Relaxed structures from a DFT study of these cases:
- Ga in place of one Mo atom in the top plane of the Mo(110) surface
- Ga in place of one Mo atom 2.1 Å below the Mo(110) surface
- Ga in place of one Mo atom 4.4 Å below the Mo(110) surface

They can include metastable forms, forms that only their symmetry keeps from distorting, and reference structures, such as a clean host or a free molecule. Many lattices were held, and may come from another functional. Learned potentials proposed many of the starting structures, and made any amorphous part.

A slab (1 Ga and 47 Mo atoms), relaxed in rev-vdW-DF2 with the first 16 atoms held:
48
Lattice="7.7127 0 0 -2.5709 7.2716 0 0 0 24.6" pbc="T T F"
Mo 0 0 5.5
Mo 2.571 0.909 5.5
Mo 5.142 1.818 5.5
Mo 0 2.727 5.5
Mo 2.571 3.636 5.5
Mo 5.142 4.545 5.5
Mo 0 5.454 5.5
Mo 2.571 6.363 5.5
Mo 3.856 0 7.727
Mo 6.427 0.909 7.727
Mo 1.286 1.818 7.727
Mo 3.856 2.727 7.727
Mo -1.286 3.636 7.727
Mo 1.286 4.545 7.727
Mo 3.856 5.454 7.727
Mo -1.286 6.363 7.727
Mo 2.569 0.91 9.947
Mo 0.002 2.726 9.947
Mo 0 0 9.959
Mo 5.142 1.818 9.966
Mo 2.571 3.636 9.959
Mo 5.14 4.546 9.959
Mo 0 5.454 9.966
Mo 2.573 6.361 9.959
Mo 6.431 0.912 12.182
Mo 1.286 1.818 12.199
Mo 3.853 2.724 12.182
Mo 6.425 3.638 12.191
Mo 1.284 4.54 12.182
Mo 3.857 5.454 12.179
Mo -1.284 6.367 12.182
Mo 1.288 7.27 12.191
Mo 2.57 0.909 14.418
Mo 5.142 1.818 14.429
Mo 0.001 2.726 14.418
Mo 2.588 3.66 14.441
Mo 5.153 4.537 14.4
Mo 0 5.454 14.429
Mo 2.56 6.37 14.4
Mo 5.125 7.247 14.441
Mo 6.461 0.961 16.528
Mo 3.824 2.674 16.528
Mo 1.247 4.496 16.528
Mo -1.247 6.411 16.528
Mo 1.286 1.818 16.565
Mo 6.386 3.665 16.57
Mo 1.327 7.242 16.569
Ga 3.856 5.453 16.807

A slab (1 Ga and 47 Mo atoms), relaxed in rev-vdW-DF2 with the first 16 atoms held:
48
Lattice="7.7127 0 0 -2.5709 7.2716 0 0 0 24.6" pbc="T T F"
Mo 0 0 5.5
Mo 2.571 0.909 5.5
Mo 5.142 1.818 5.5
Mo 0 2.727 5.5
Mo 2.571 3.636 5.5
Mo 5.142 4.545 5.5
Mo 0 5.454 5.5
Mo 2.571 6.363 5.5
Mo 3.856 0 7.727
Mo 6.427 0.909 7.727
Mo 1.286 1.818 7.727
Mo 3.856 2.727 7.727
Mo -1.286 3.636 7.727
Mo 1.286 4.545 7.727
Mo 3.856 5.454 7.727
Mo -1.286 6.363 7.727
Mo 2.571 0.909 9.951
Mo 5.145 1.819 9.953
Mo -0.001 2.727 9.958
Mo 2.571 3.639 9.953
Mo 5.142 4.545 9.977
Mo 0 5.451 9.953
Mo 2.572 6.362 9.958
Mo 5.139 7.271 9.953
Mo 6.427 0.909 12.178
Mo 1.272 1.827 12.158
Mo 3.848 2.715 12.204
Mo 6.424 3.638 12.172
Mo 1.286 4.545 12.178
Mo 3.86 5.452 12.172
Mo -1.277 6.374 12.204
Mo 1.299 7.262 12.158
Ga 2.571 0.909 14.409
Mo 5.169 1.84 14.421
Mo 0.016 2.716 14.425
Mo 2.583 3.669 14.421
Mo 5.142 4.545 14.418
Mo -0.012 5.42 14.421
Mo 2.555 6.374 14.425
Mo 5.114 7.25 14.421
Mo 6.427 0.909 16.547
Mo 3.842 2.707 16.47
Mo 1.286 4.545 16.547
Mo -1.271 6.384 16.469
Mo 1.217 1.866 16.58
Mo 6.404 3.652 16.606
Mo 3.879 5.438 16.606
Mo 1.354 7.223 16.58

A slab (1 Ga and 47 Mo atoms), relaxed in rev-vdW-DF2 with the first 16 atoms held:
48
Lattice="7.7127 0 0 -2.5709 7.2716 0 0 0 24.6" pbc="T T F"
Mo 0 0 5.5
Mo 2.571 0.909 5.5
Mo 5.142 1.818 5.5
Mo 0 2.727 5.5
Mo 2.571 3.636 5.5
Mo 5.142 4.545 5.5
Mo 0 5.454 5.5
Mo 2.571 6.363 5.5
Mo 3.856 0 7.727
Mo 6.427 0.909 7.727
Mo 1.286 1.818 7.727
Mo 3.856 2.727 7.727
Mo -1.286 3.636 7.727
Mo 1.286 4.545 7.727
Mo 3.856 5.454 7.727
Mo -1.286 6.363 7.727
Mo 2.549 0.925 9.927
Mo -0.007 2.732 9.944
Mo 5.149 4.54 9.944
Mo 2.593 6.347 9.927
Mo 0 0 9.959
Mo 5.129 1.799 9.981
Mo 2.571 3.636 9.959
Mo 0.013 5.472 9.981
Ga 3.857 0 12.148
Mo 6.453 0.928 12.175
Mo 1.302 1.806 12.18
Mo 3.866 2.758 12.175
Mo -1.285 3.636 12.174
Mo 1.276 4.514 12.175
Mo 3.84 5.465 12.18
Mo -1.311 6.343 12.175
Mo 0 0 14.418
Mo 2.557 0.919 14.431
Mo 5.13 1.8 14.384
Mo -0.005 2.731 14.423
Mo 2.571 3.636 14.418
Mo 5.148 4.541 14.423
Mo 0.013 5.471 14.384
Mo 2.585 6.352 14.43
Mo 6.419 0.897 16.536
Mo 1.296 1.81 16.542
Mo 3.847 2.716 16.535
Mo -1.286 3.636 16.501
Mo 1.294 4.557 16.535
Mo 3.845 5.462 16.542
Mo -1.278 6.375 16.535
Mo 3.856 0 16.557
